Relaxed structures: amorphous SiO2/HfO2 with an oxide layer of 50% Bi and 50% Na

Each slab has the added oxide between SiO2 below and HfO2 above. Learned potentials melted, quenched and relaxed it. DFT then relaxed only its middle, for up to 12 steps.

A slab (Bi4Hf24Na4O104Si24), relaxed in r2SCAN:
160
Lattice="10.5 0 0 0 10.5 0 0 0 29" pbc="T T F"
O 3.835 1.949 5.314
O 5.42 7.312 5.313
O 4.566 9.791 5.396
O 7.179 9.641 5.474
O 4.214 4.76 5.561
O 2.009 0.063 5.747
O 0.617 8.298 5.804
O 9.753 10.49 5.806
O 0.619 5.64 5.94
O 2.869 7.014 5.852
Si 5.799 8.831 5.879
Si 3.579 0.453 5.957
Si 4.319 6.324 6.056
O 7.817 1.751 6.163
Si 3.627 3.347 6.16
Si 8.202 0.136 6.286
O 2.006 3.444 6.338
Si 0.658 9.84 6.302
O 9.778 3.491 6.448
Si 1.352 7.005 6.4
Si 0.667 4.243 6.77
Si 8.435 2.931 7.148
O 3.978 0.544 7.535
O 5.976 8.555 7.472
O 4.425 3.103 7.556
O 7.401 4.099 7.671
O 4.625 6.351 7.659
O 0.725 9.852 7.911
O 8.092 10.269 7.881
O 1.272 7.04 8.034
Si 4.677 1.736 8.394
O 0.771 4.534 8.369
O 8.822 2.155 8.515
O 9.422 6.487 8.485
Si 5.634 7.336 8.485
O 6.238 1.427 8.718
Si 7.788 0.97 8.929
O 6.863 6.361 8.935
Si 1.263 8.533 8.853
Si 7.301 4.812 9.146
Na 8.498 8.296 9.069
Si 10.091 5.311 9.252
O 2.71 8.921 9.532
O 3.859 2.041 9.774
O 8.727 4.52 9.889
O 5.08 7.878 9.86
O 6.096 4.221 10.091
O 0.222 8.484 10.117
O 7.958 0.34 10.402
Si 4.09 9.006 10.404
O 4.892 10.39 10.392
O 0.49 5.404 10.6
Si 4.421 1.298 11.103
O 5.723 2.148 11.622
Si 5.69 3.783 11.608
Si 0.113 8.609 11.748
O 2.438 6.825 11.802
Si 1.075 5.96 11.936
Si 8.346 0.387 11.999
O 4.038 8.733 12.008
O 4.154 4.19 12.098
O 9.446 9.629 12.099
O 3.48 1.008 12.333
O 9.037 1.79 12.378
O 10.465 7.108 12.425
O 1.491 9.198 12.38
O 6.734 4.429 12.65
Si 2.719 8.143 12.718
O 1.542 4.693 12.851
Bi 8.757 3.825 13.124
O 7.286 10.445 13.14
Si 3.083 4.277 13.331
Na 5.097 10.224 13.672
Bi 1.894 1.085 13.898
Na 5.712 6.083 14.147
O 2.931 7.962 14.243
O 2.855 2.975 14.307
O 3.589 5.304 14.464
O 8.039 3.115 14.871
Bi 8.722 10.495 14.997
O 3.168 0.043 15.2
O 8.87 5.78 15.253
O 0.232 1.521 15.516
O 0.851 4.056 16.237
Hf 2.747 4.576 16.197
O 6.041 5.201 16.168
O 8.622 8.601 16.175
Hf 2.965 8.723 16.152
O 7.272 0.505 16.326
O 1.1 7.915 16.343
O 4.811 7.982 16.257
Hf 7.911 4.42 16.406
Hf 9.834 7.015 16.582
Na 4.703 1.355 16.745
Si 0.233 2.604 16.726
O 9.191 2.789 17.244
O 3.404 3.196 17.328
O 3.072 6.161 17.416
Hf 5.349 6.505 17.469
O 6.601 3.046 17.619
O 9.242 5.368 17.804
O 7.233 6.909 17.871
Hf 7.859 1.469 18.042
O 1.038 2.045 17.996
O 3.146 9.788 17.953
Hf 7.833 8.933 18.157
O 6.156 10.079 18.448
O 9.671 7.775 18.506
O 9.094 10.457 18.479
O 4.833 5.092 19.038
Hf 2.559 2.639 19.131
Bi 0.882 9.748 19.108
O 4.626 7.815 19.199
O 4.412 1.736 19.288
Hf 5.821 3.283 19.44
Hf 4.511 9.843 19.45
Hf 3.186 6.341 19.515
Hf 8.484 6.29 19.471
O 7.149 1.667 19.852
O 2.224 4.55 19.855
O 7.372 4.653 19.918
O 2.025 7.996 19.906
O 2.059 0.873 19.986
O 7.596 8.068 19.98
O 5.794 2.872 21.549
O 5.797 6.362 21.549
O 0.545 9.865 21.544
O 5.796 9.86 21.542
O 0.548 2.856 21.55
O 0.552 6.359 21.551
O 3.073 2.866 21.748
O 8.322 2.866 21.743
O 3.075 6.363 21.744
O 8.327 6.36 21.738
O 3.073 9.865 21.737
O 8.319 9.861 21.748
Hf 1.957 1.114 22.03
Hf 7.21 1.114 22.03
Hf 1.96 4.614 22.036
Hf 7.206 4.614 22.034
Hf 1.96 8.115 22.028
Hf 7.209 8.109 22.03
Hf 4.543 2.866 23.134
Hf 9.794 2.861 23.132
Hf 4.545 6.365 23.134
Hf 9.793 6.36 23.131
Hf 4.543 9.864 23.125
Hf 9.796 9.861 23.13
O 0.587 1.109 23.504
O 5.836 1.116 23.497
O 0.586 4.61 23.506
O 5.837 4.617 23.508
O 0.587 8.116 23.498
O 5.837 8.114 23.501
O 3.396 1.113 23.556
O 8.647 1.115 23.558
O 3.396 4.617 23.565
O 8.646 4.614 23.56
O 3.396 8.118 23.555
O 8.647 8.107 23.558

A slab (Bi4Hf24Na4O104Si24), relaxed in r2SCAN:
160
Lattice="10.5 0 0 0 10.5 0 0 0 29" pbc="T T F"
O 3.696 0.195 5.317
O 1.957 2.213 5.354
O 0.95 10.071 5.404
O 6.264 9.827 5.517
O 7.103 7.134 5.69
O 8.821 9.131 5.7
Si 2.177 0.62 5.777
O 6.562 4.452 5.785
O 9.173 5.46 5.78
O 1.336 4.87 5.871
O 0.394 7.495 6.032
O 3.919 3.954 6.129
Si 7.304 8.705 6.145
Si 5.102 0.3 6.173
Si 2.313 3.588 6.221
Si 7.601 5.665 6.227
Si 10.387 9.056 6.188
O 5.554 1.892 6.293
Si 0.138 5.901 6.381
Si 5.445 3.518 6.587
O 2.238 0.575 7.385
O 10.259 9.547 7.73
O 4.855 10.169 7.657
O 2.057 3.175 7.768
O 7.612 5.646 7.849
O 6.982 8.707 7.758
O 0.058 5.784 7.996
O 5.776 3.847 8.177
Si 1.889 1.726 8.453
Si 5.565 8.991 8.523
O 4.657 7.613 8.562
O 0.335 1.472 8.849
O 2.048 7.193 8.946
Si 6.919 4.729 8.981
Si 10.296 10.442 9.059
O 8.647 0.402 9.214
Si 0.905 6.084 9.347
O 2.992 1.279 9.521
O 8.098 3.746 9.574
Si 3.487 7.303 9.694
O 5.904 9.535 9.985
O 1.583 4.864 10.169
O 6.399 5.52 10.289
O 10.281 6.834 10.273
O 3.737 5.961 10.507
O 10.264 10.19 10.745
Si 8.806 0.638 10.798
O 3.351 8.541 10.782
Si 3.42 1.578 11.038
O 5.066 1.342 11.096
Si 8.47 3.591 11.144
Si 2.984 4.582 11.191
O 2.617 2.921 11.333
Si 5.929 10.474 11.275
O 9.164 2.127 11.356
O 7.5 0.183 11.675
O 4.581 4.083 11.664
O 9.396 4.808 11.73
Si 9.695 6.425 11.719
Si 5.972 4.867 11.752
O 2.855 0.349 11.985
O 7.106 3.674 12.014
O 8.526 7.416 12.159
Si 3.543 9.373 12.155
O 5.143 9.621 12.446
Na 0.541 8.995 12.519
O 2.484 5.031 12.691
O 0.441 6.724 12.759
O 5.965 5.843 13.02
O 2.738 8.723 13.38
Si 1.393 5.718 13.613
Bi 7.153 7.556 13.832
Na 4.265 4.336 14.23
O 0.486 4.727 14.482
O 2.319 6.524 14.691
Bi 8.909 4.32 14.781
O 8.318 6.295 14.943
Si 2.655 8.112 14.944
Bi 9.756 0.5 15.412
Na 2.702 0.832 15.616
Bi 6.107 0.872 15.606
O 4.076 8.371 15.63
O 1.32 8.756 15.597
O 7.985 9.118 15.576
O 4.635 2.465 15.674
O 8.067 1.843 15.761
O 0.725 1.954 15.851
Na 0.89 5.803 16.388
O 9.316 4.369 16.828
O 2.71 4.298 17.33
O 5.965 9.773 17.296
O 9.948 9.982 17.259
Hf 7.896 8.448 17.43
O 6.207 4.322 17.454
O 6.231 7.202 17.486
O 9.723 7.325 17.526
O 2.78 1.796 17.619
O 6.234 1.782 17.58
O 2.571 7.097 17.553
O 2.743 9.659 17.586
Hf 1.062 2.915 17.663
Hf 4.436 3.147 17.718
Hf 4.408 8.4 17.741
Hf 1.002 8.54 17.795
O 9.672 2.073 17.902
Hf 7.908 3.125 17.856
O 0.742 4.693 18.788
O 7.972 9.849 18.944
Hf 2.66 5.703 18.993
Hf 6.2 5.776 18.978
Hf 6.172 0.429 19.11
Hf 2.756 0.47 19.134
Hf 9.687 0.527 19.113
Hf 9.626 5.948 19.067
O 4.417 4.63 19.193
O 8.039 4.625 19.203
O 0.908 9.867 19.33
O 4.43 7.112 19.417
O 4.492 9.788 19.358
O 1.058 1.908 19.504
O 4.499 1.882 19.483
O 7.915 7.147 19.478
O 0.918 7.156 19.516
O 7.844 1.855 19.561
O 2.685 0.734 21.174
O 6.19 0.734 21.175
O 9.689 0.733 21.176
O 2.693 5.985 21.175
O 6.195 5.984 21.171
O 9.69 5.983 21.173
O 2.694 3.261 21.375
O 6.196 3.263 21.372
O 9.693 3.262 21.373
O 2.693 8.513 21.369
O 6.191 8.512 21.366
O 9.693 8.511 21.369
Hf 0.942 2.15 21.66
Hf 7.943 2.149 21.661
Hf 4.445 2.151 21.659
Hf 0.943 7.4 21.656
Hf 4.442 7.4 21.654
Hf 7.942 7.4 21.654
Hf 2.694 4.735 22.761
Hf 6.196 4.739 22.759
Hf 9.693 4.735 22.761
Hf 2.691 9.987 22.759
Hf 6.191 9.984 22.758
Hf 9.691 9.986 22.759
O 0.94 0.781 23.133
O 4.439 0.782 23.131
O 7.941 0.782 23.136
O 0.944 6.031 23.129
O 4.445 6.032 23.128
O 7.943 6.035 23.132
O 0.942 3.589 23.188
O 4.446 3.592 23.185
O 7.944 3.593 23.186
O 0.942 8.84 23.181
O 4.442 8.84 23.182
O 7.94 8.841 23.178

A slab (Bi4Hf24Na4O104Si24), relaxed in r2SCAN:
160
Lattice="10.5 0 0 0 10.5 0 0 0 29" pbc="T T F"
O 8.274 3.358 5.215
O 6.327 1.685 5.296
O 5.627 4.313 5.531
O 10.084 5.055 5.624
O 4.597 10.316 5.657
O 1.891 0.118 5.755
Si 6.782 3.162 5.787
O 0.167 2.249 5.93
Si 9.652 3.538 6.071
O 1.067 7.062 6.077
O 9.02 7.674 6.097
O 9.786 10.264 6.056
Si 5.993 0.391 6.224
O 7.184 9.766 6.159
O 3.271 8.268 6.296
O 3.303 5.57 6.372
Si 10.114 6.482 6.435
Si 3.222 9.884 6.377
Si 0.534 0.724 6.459
Si 8.67 9.215 6.587
Si 4.653 4.762 6.796
Si 2.508 6.942 6.789
O 6.888 3.154 7.415
O 4.352 3.371 7.633
O 5.704 0.952 7.748
O 9.363 3.619 7.654
O 5.41 5.811 7.762
O 3.261 10.345 7.929
O 9.987 6.098 8.027
O 0.81 0.624 8.088
Si 5.638 2.513 8.221
O 8.748 9.251 8.209
O 2.224 7.022 8.381
Si 9.175 4.836 8.693
O 6.569 7.898 8.707
Si 2.168 0.381 8.978
O 7.698 5.417 8.957
Si 6.348 6.304 8.962
Si 7.643 8.953 9.358
O 2.522 1.911 9.486
O 2.163 4.524 9.592
Si 2.1 6.147 9.735
O 5.912 2.386 9.789
O 6.987 10.35 9.869
O 9.506 4.201 10.142
O 5.778 6.062 10.437
O 2.296 10.021 10.357
Si 2.338 3.16 10.507
O 0.767 6.519 10.586
O 3.319 6.711 10.607
O 8.449 8.251 10.555
Si 6.19 1.024 10.696
Bi 9.088 2.256 10.848
O 4.751 0.456 11.115
O 0.929 2.818 11.374
Si 3.379 10.241 11.601
O 3.41 3.333 11.668
O 7.172 1.584 11.848
Si 6.102 5.869 12.014
Si 3.511 7.223 12.108
Si 0.637 6.5 12.196
Si 8.405 8.044 12.164
O 3.849 8.793 12.154
O 6.577 4.396 12.385
O 7.273 6.902 12.468
O 9.856 7.352 12.611
O 2.759 0.601 12.8
O 0.53 5.029 12.831
O 4.71 6.374 12.778
O 9.387 2.936 12.861
Si 0.463 3.427 12.853
O 2.056 7.039 12.867
O 8.217 9.287 13.072
Bi 3.432 2.377 13.69
Na 7.75 0.585 13.999
O 1.384 2.899 14.059
Hf 7.434 3.883 14.164
O 8.649 5.19 14.829
O 5.726 4.554 14.988
Na 2.216 6.259 15.072
Bi 8.75 7.324 15.192
O 7.603 2.366 15.364
O 3.806 1.088 15.738
O 0.21 6.708 15.875
Bi 4.867 9.706 15.982
O 6.733 10.493 15.959
Si 5.564 5.665 16.129
O 6.74 6.806 16.063
Na 10.137 4.258 16.346
O 4.063 6.27 16.315
Hf 7.225 1.547 17.266
O 2.258 3.178 17.535
O 8.711 7.9 17.5
O 5.972 5.091 17.613
Hf 3.644 1.761 17.702
O 5.583 2.549 17.741
O 2.17 8.16 17.74
O 8.87 2.607 17.765
Hf 0.242 7.224 17.803
O 0.079 9.396 17.862
O 4.816 10.416 17.976
Na 0.357 1.509 18.101
O 5.514 7.769 18.107
O 9.264 5.521 18.188
Hf 7.341 6.623 18.265
Hf 3.583 6.876 18.287
O 1.663 5.792 18.406
O 2.37 0.59 18.549
O 7.424 10.491 18.746
Hf 2.14 4.087 19.324
Hf 1.654 9.503 19.347
Hf 9.132 9.455 19.323
Hf 8.875 3.897 19.358
Hf 5.6 3.961 19.359
Hf 5.699 9.281 19.377
O 3.94 5.277 19.463
O 3.808 2.732 19.73
O 7.215 5.243 19.733
O 0.291 3.258 19.754
O 0.136 7.883 19.849
O 7.36 8.069 19.824
O 3.732 8.322 19.825
O 7.207 2.715 19.854
O 0.062 0.145 19.968
O 1.996 3.96 21.488
O 5.498 3.964 21.489
O 8.989 3.964 21.49
O 1.996 9.209 21.483
O 5.497 9.213 21.485
O 8.988 9.213 21.484
O 2 1.434 21.678
O 5.501 1.436 21.684
O 8.999 1.437 21.682
O 1.999 6.683 21.68
O 5.499 6.685 21.685
O 8.998 6.686 21.682
Hf 0.25 2.549 21.97
Hf 3.75 2.549 21.97
Hf 7.249 2.554 21.973
Hf 0.249 7.797 21.966
Hf 3.751 7.798 21.967
Hf 7.248 7.803 21.97
Hf 1.999 5.212 23.07
Hf 5.5 5.213 23.074
Hf 8.998 5.214 23.073
Hf 1.999 10.461 23.066
Hf 5.5 10.463 23.07
Hf 8.998 10.464 23.068
O 0.248 3.918 23.441
O 3.749 3.918 23.443
O 0.247 9.168 23.436
O 3.748 9.167 23.438
O 7.247 9.169 23.446
O 0.251 1.109 23.495
O 3.749 1.108 23.496
O 7.25 1.111 23.496
O 7.247 3.92 23.451
O 0.25 6.36 23.496
O 3.748 6.36 23.497
O 7.25 6.362 23.498

A slab (Bi4Hf24Na4O104Si24), relaxed in r2SCAN:
160
Lattice="10.5 0 0 0 10.5 0 0 0 29" pbc="T T F"
O 10.432 10.447 5.077
O 2.629 0.649 5.178
O 0.204 5.222 5.175
O 7.85 9.579 5.2
O 2.8 4.302 5.295
O 0.784 2.546 5.356
O 5.471 4.987 5.407
O 8.093 5.905 5.366
O 9.876 7.841 5.529
O 6.049 7.687 5.56
O 5.212 10.276 5.574
Si 1.084 0.961 5.659
Si 1.238 4.073 5.756
Si 9.383 9.387 5.77
O 4.524 2.376 5.891
Si 6.55 6.152 5.873
Si 9.622 6.257 5.876
Si 4.026 0.804 6.047
Si 4.257 4.004 5.99
Si 6.425 9.243 5.958
O 1.032 0.646 7.246
O 1.184 4.244 7.368
O 9.28 9.691 7.375
O 4.113 4.438 7.547
O 6.723 6.075 7.468
O 9.85 6.064 7.494
O 3.598 0.367 7.58
O 6.734 9.429 7.56
Si 8.024 10.09 8.324
Si 2.177 0.593 8.369
O 7.815 1.216 8.414
Si 0.467 5.274 8.388
O 5.628 2.714 8.694
Si 4.74 4.028 8.963
O 2.127 2.048 9.069
O 1.533 6.299 9.072
Si 6.655 6.26 9.056
Si 6.98 2.13 9.407
O 5.983 7.647 9.455
O 10.209 4.537 9.593
Na 9.612 7.889 9.627
O 1.766 10.075 9.581
O 5.681 5.127 9.654
O 8.247 9.489 9.745
O 8.088 6.023 9.808
O 7.891 3.375 9.88
O 3.568 3.914 10.065
Si 8.777 4.619 10.353
Si 2.696 2.612 10.454
O 3.652 7.128 10.54
O 4.573 9.58 10.505
Si 2.1 6.727 10.551
O 6.527 1.283 10.688
Si 5.007 8.036 10.664
O 1.176 8.006 10.974
O 3.731 1.551 11.068
Si 1.349 9.618 11.102
O 1.559 3.028 11.513
Si 4.058 0.096 11.648
O 10.399 10.092 11.642
O 1.752 5.645 11.663
O 8.958 4.598 11.941
O 5.717 7.784 12.087
O 2.59 9.989 12.127
Si 6.633 1.175 12.287
Si 1.86 4.281 12.557
O 8.357 8.393 12.57
O 5.276 0.308 12.718
O 8.069 0.5 12.718
Si 9.196 9.793 12.755
O 6.649 2.617 12.964
Bi 5.579 4.475 12.988
O 3.358 4.088 13.127
Na 9.411 2.557 13.247
Si 6.917 7.839 13.218
O 7.205 6.266 13.547
O 0.732 4.336 13.686
Bi 9.399 5.68 13.725
O 9.959 9.804 14.163
O 6.469 8.715 14.473
O 8.636 4.136 14.914
O 5.502 4.051 14.992
O 10.351 1.993 15.204
Na 1.97 8.23 15.168
O 3.482 6.532 15.332
Bi 3.186 4.202 15.675
Bi 6.349 10.339 15.903
Hf 10.053 0.189 16.021
Hf 7.02 4.356 16.343
O 6.316 6.194 16.547
O 8.275 9.993 16.497
Hf 10.107 3.45 16.59
O 1.218 4.577 16.675
O 0.907 9.453 16.702
O 3.324 2.257 16.921
Hf 4.58 7.075 16.853
O 7.081 2.411 17.074
O 8.794 4.934 17.206
O 5.756 8.881 17.28
O 10.068 1.676 17.64
O 3.688 5.269 17.725
Na 7.943 7.835 17.697
O 3.253 8.539 17.659
O 0.345 6.918 18.117
O 6.693 4.472 18.545
Hf 1.302 8.628 18.516
Hf 1.485 5.305 18.629
O 5.233 0.629 18.677
Hf 3.456 1.809 18.742
O 10.414 4.027 18.835
Hf 6.659 2.159 19.03
O 5.117 7.126 19.018
Hf 4.648 9.181 19.079
Hf 8.633 4.871 19.249
O 0.007 10.023 19.247
Hf 4.995 5.181 19.369
O 7.951 0.49 19.538
Hf 9.828 1.294 19.54
O 4.871 3.093 19.469
O 2.384 3.424 19.464
O 2.41 6.935 19.497
O 2.786 10.387 19.452
O 8.23 6.766 19.726
O 8.329 2.953 19.965
O 6.035 9.049 20.785
O 0.901 1.597 21.047
O 1.085 5.224 21.067
O 6.208 5.385 21.056
O 6.357 1.745 21.235
O 3.623 5.248 21.237
O 1.113 8.643 21.187
O 3.546 8.71 21.178
O 3.563 1.592 21.323
Hf 2.723 3.456 21.465
O 8.818 4.949 21.527
Hf 2.516 6.911 21.483
Hf 2.434 10.407 21.547
Hf 7.549 10.405 21.471
Hf 7.759 6.775 21.654
O 8.794 8.801 21.698
O 8.868 1.317 22.123
Hf 7.67 3.254 22.613
Hf 5.033 8.683 22.592
Hf 10.397 5.135 22.711
Hf 5.152 5.384 22.746
Hf 10.455 8.476 22.748
Hf 5.085 1.497 22.844
Hf 0.13 1.797 22.844
O 4.309 3.461 22.915
O 1.393 3.46 22.99
O 6.381 7.213 23.028
O 6.328 10.22 23.04
O 1.203 6.887 23.052
O 3.889 7.001 23.081
O 9.263 6.827 23.171
O 3.778 10.344 23.154
O 0.801 10.371 23.197
O 6.841 4.74 23.532
O 9.48 3.407 23.552
O 6.61 2.187 23.852

A slab (Bi4Hf24Na4O104Si24), relaxed in r2SCAN:
160
Lattice="10.5 0 0 0 10.5 0 0 0 29" pbc="T T F"
O 8.019 7.15 5.23
O 6.321 9.27 5.335
O 5.318 6.712 5.481
O 4.869 4.063 5.622
O 8.17 0.663 5.685
Si 6.573 7.713 5.808
O 5.598 1.404 5.857
O 0.346 6.641 5.877
O 3.066 2.214 6.035
Si 6.651 0.181 6.122
O 2.818 5.676 6.128
Si 4.449 5.534 6.222
O 0.367 1.914 6.273
Si 9.285 6.987 6.268
Si 4.62 2.615 6.355
O 8.524 3.012 6.454
Si 9.27 1.555 6.55
O 1.88 10.378 6.6
Si 1.857 1.486 6.832
Si 1.638 6.504 6.879
O 9.398 8.479 6.92
O 8.886 5.684 7.151
O 2.342 7.92 7.199
O 6.735 7.722 7.427
Si 8.494 4.187 7.567
O 6.513 10.289 7.72
O 4.791 5.529 7.817
Si 1.972 9.331 7.833
O 9.37 0.597 7.873
O 4.869 2.918 7.956
Si 9.541 9.507 8.177
O 7.057 4.287 8.267
O 1.124 5.967 8.345
O 2.27 1.735 8.42
Si 6.81 8.898 8.537
O 9.59 3.572 8.595
Si 5.484 4.293 8.612
O 0.569 9.319 8.67
O 3.149 9.835 8.825
O 8.334 9.045 9.168
Si 3.021 0.817 9.522
O 5.792 8.713 9.742
Si 1.303 5.428 9.876
O 1.982 3.935 10.096
O 4.445 1.173 10.18
Si 9.533 3.846 10.231
O 5.215 4.181 10.169
O 10.302 5.265 10.449
O 1.968 1.123 10.742
O 2.072 6.542 10.763
O 10.363 2.619 10.894
Si 1.459 2.667 11.034
O 5.953 6.389 10.973
O 8.175 3.95 11.067
Si 5.634 7.952 11.158
Si 5.348 4.959 11.588
O 4.037 8.059 11.571
Si 4.916 1.471 11.715
O 6.357 0.932 11.967
Si 3.094 6.784 11.999
O 4.554 3.027 12.217
O 3.949 5.456 12.263
O 6.567 8.536 12.314
O 1.902 2.943 12.565
Si 7.998 4.19 12.71
Na 2.6 9.637 12.66
O 3.76 0.956 12.822
O 6.406 4.635 12.762
Bi 7.823 10.143 12.869
Si 3.32 2.543 13.271
O 8.77 5.392 13.43
O 2.366 7.207 13.359
O 8.208 2.782 13.5
Na 6.873 6.787 13.896
O 8.617 8.489 14.401
O 6.863 10.164 14.688
O 3.309 2.769 14.807
Bi 10.067 7.099 14.831
O 3.65 9.115 14.77
Si 2.557 7.972 14.873
O 1.064 8.681 14.858
Bi 4.999 0.556 15.44
Na 0.731 0.223 15.619
Bi 8.256 3.238 15.616
O 2.665 6.818 16.004
O 9.803 1.902 16.088
O 6.569 2.078 16.079
Na 2.196 4.207 16.098
O 6.59 7.268 16.155
Hf 7.597 8.965 16.336
O 9.461 7.829 16.751
O 5.995 10.094 17.055
O 4.44 1.604 17.652
O 8.434 0.076 17.774
O 4.541 5.195 17.84
O 1.105 0.261 17.912
O 1.246 2.816 17.944
O 0.98 5.485 17.924
Hf 6.169 6.674 18.031
Hf 6.48 1.404 18.111
Hf 9.943 1.674 18.133
O 8.145 2.697 18.059
O 8.223 5.559 18.088
Hf 2.974 6.702 18.061
Hf 9.965 6.811 18.443
O 4.551 7.755 18.372
Hf 2.722 1.513 18.528
O 7.406 8.192 18.482
O 1.488 7.948 18.567
O 6.189 3.071 19.432
Hf 1.121 4.221 19.54
Hf 8.088 4.174 19.53
Hf 4.629 4.265 19.634
Hf 1.01 9.563 19.593
Hf 8.167 9.63 19.598
O 9.913 3.099 19.674
O 9.801 8.341 19.732
O 2.962 3.07 19.764
O 6.639 0.41 19.906
O 2.845 5.647 19.929
O 2.675 0.24 20.018
O 9.887 0.4 19.955
O 6.312 5.61 19.96
O 9.912 5.56 20.072
O 1.119 4.431 21.687
O 4.614 4.433 21.69
O 8.123 4.435 21.689
O 1.114 9.682 21.682
O 4.624 9.683 21.683
O 8.118 9.685 21.682
O 1.123 1.71 21.87
O 4.617 1.711 21.875
O 8.12 1.71 21.875
O 1.12 6.957 21.88
O 4.619 6.959 21.877
O 8.117 6.96 21.878
Hf 2.869 0.593 22.161
Hf 6.368 0.594 22.163
Hf 9.87 0.591 22.162
Hf 2.869 5.84 22.172
Hf 6.368 5.843 22.169
Hf 9.868 5.841 22.172
Hf 1.121 3.175 23.268
Hf 4.618 3.176 23.27
Hf 8.122 3.176 23.268
Hf 1.119 8.426 23.267
Hf 4.62 8.428 23.266
Hf 8.119 8.431 23.267
O 2.864 4.466 23.646
O 6.369 4.469 23.64
O 9.873 4.469 23.646
O 2.866 9.717 23.629
O 6.371 9.722 23.638
O 9.868 9.72 23.637
O 2.869 2.023 23.695
O 6.368 2.029 23.691
O 9.872 2.026 23.689
O 2.871 7.277 23.698
O 6.367 7.28 23.695
O 9.867 7.279 23.695

A slab (Bi4Hf24Na4O104Si24), relaxed in r2SCAN:
160
Lattice="10.5 0 0 0 10.5 0 0 0 29" pbc="T T F"
O 5.676 0.878 5.216
O 5.989 3.707 5.348
O 4.788 8.552 5.432
O 7.83 5.786 5.624
O 5.156 6.067 5.979
Si 5.198 10.013 6.035
Si 5.959 2.256 6.098
Si 6.423 5.077 6.124
O -0.001 6.681 6.071
O 2.629 6.923 6.111
Si 4.192 7.309 6.338
O 2.158 2.069 6.493
O 1.403 4.589 6.488
Si 8.938 6.659 6.479
O 8.448 8.192 6.472
O 8.978 0.225 6.706
O 7.445 2.252 6.722
O 3.774 10.405 6.704
Si 1.363 6.176 6.811
O 10.113 2.678 7.014
O 6.44 9.789 7.056
O 4.737 2.256 7.198
Si 1.163 3.161 7.174
Si 3.377 1.341 7.288
Si 8.837 1.728 7.319
Si 8.029 9.513 7.264
O 6.666 4.734 7.718
O 4.245 7.67 7.936
O 8.926 6.031 7.989
O 1.363 6.406 8.439
O 6.693 7.176 8.559
O 1.645 3.34 8.73
Si 7.486 5.762 8.672
O 2.813 1.052 8.786
O 8.643 1.626 8.926
O 8.263 9.516 8.875
Si 5.213 7.354 9.176
Si 2.515 2.405 9.707
O 4.758 5.787 9.68
Na 3.174 9.474 9.843
Si 8.572 0.272 9.855
O 3.85 3.232 10.103
Si 1.327 6.348 10.054
O 7.813 5.264 10.191
O 5.041 8.482 10.218
O 10.079 0.158 10.49
O 10.308 6.075 10.451
Si 3.901 4.837 10.667
O 2.316 5.209 10.659
O 1.845 7.725 10.745
Na 6.109 2.795 10.868
O 7.47 0.504 11.015
O 1.708 1.8 10.963
Si 8.922 5.935 11.234
Si 0.219 1.312 11.426
O 9.734 2.593 11.413
O 8.392 7.353 11.761
O 4.569 4.646 12.112
O 5.15 0.905 12.161
Si 6.56 0.108 12.345
Si 2.373 7.973 12.306
O 2.55 9.586 12.259
O 9.218 4.957 12.492
O 6.467 9.023 12.496
O 3.768 7.27 12.644
O 7.428 3.113 12.681
Si 9.009 3.367 12.659
O 0.416 0.745 12.924
Si 7.419 7.816 12.999
Bi 3.335 0.666 13.343
O 1.313 7.301 13.347
O 6.558 6.537 13.465
O 7.196 0.697 13.741
Hf 4.681 5.92 13.721
O 9.786 2.805 13.977
O 8.303 8.384 14.228
Si 0.018 1.415 14.353
Hf 6.529 2.814 14.505
O 4.251 10.005 14.771
O 5.105 4.192 14.938
O 2.906 5.61 14.852
Si 1.662 6.691 14.862
O 9.678 0.371 15.285
O 1.317 1.543 15.303
O 7.832 3.848 15.416
O 0.371 5.983 15.498
Bi 7.728 10.009 15.57
Bi 8.823 6.087 15.714
O 2.164 7.951 15.741
O 4.834 7.055 15.82
O 6.729 1.696 16.11
Hf 3.838 8.881 16.281
Hf 4.347 5.164 16.729
Hf 0.561 0.743 17.054
O 8.557 7.805 17.063
Hf 7.718 3.042 17.341
O 2.325 9.964 17.392
O 9.539 2.089 17.486
O 8.976 4.781 17.485
O 2.921 4.04 17.566
O 6.035 4.285 17.598
O 5.324 9.609 17.556
Na 6.367 7.648 17.684
O 9.714 9.996 17.94
O 4.676 6.279 18.434
O 7.024 1.45 18.712
O 1.358 1.439 18.813
Hf 9.196 8.165 18.892
O 0.017 6.71 19.091
Hf 2.658 3.078 19.219
Hf 5.599 0.109 19.26
O 3.942 1.304 19.272
Hf 9.543 5.048 19.379
Hf 6.071 5.224 19.445
O 7.742 6.535 19.376
Hf 2.422 10.229 19.409
Bi 9.004 0.95 19.485
Na 2.332 6.631 19.66
O 7.768 3.898 19.796
O 7.729 9.441 19.808
O 0.781 3.947 19.852
O 0.771 9.196 19.93
O 4.124 9.216 19.923
O 4.309 3.992 19.969
O 2.465 5.249 21.55
O 5.963 5.252 21.549
O 2.464 -0.001 21.55
O 5.964 0.003 21.551
O 9.457 0.004 21.552
O 9.456 5.253 21.55
O 2.469 2.723 21.742
O 5.969 2.726 21.747
O 9.468 2.728 21.747
O 2.47 7.974 21.743
O 5.97 7.977 21.748
O 9.467 7.978 21.747
Hf 0.719 3.84 22.034
Hf 4.219 3.841 22.034
Hf 7.717 3.843 22.037
Hf 0.719 9.09 22.035
Hf 4.22 9.091 22.035
Hf 7.718 9.093 22.039
Hf 2.469 1.254 23.134
Hf 5.969 1.255 23.137
Hf 9.468 1.257 23.137
Hf 2.469 6.503 23.133
Hf 5.969 6.504 23.136
Hf 9.468 6.506 23.135
O 0.716 5.211 23.502
O 4.218 5.21 23.506
O 7.714 5.213 23.509
O 0.716 10.461 23.504
O 4.219 10.461 23.507
O 7.714 10.464 23.511
O 0.721 2.402 23.561
O 4.217 2.402 23.561
O 7.72 2.405 23.563
O 0.721 7.652 23.56
O 4.218 7.652 23.561
O 7.72 7.655 23.563
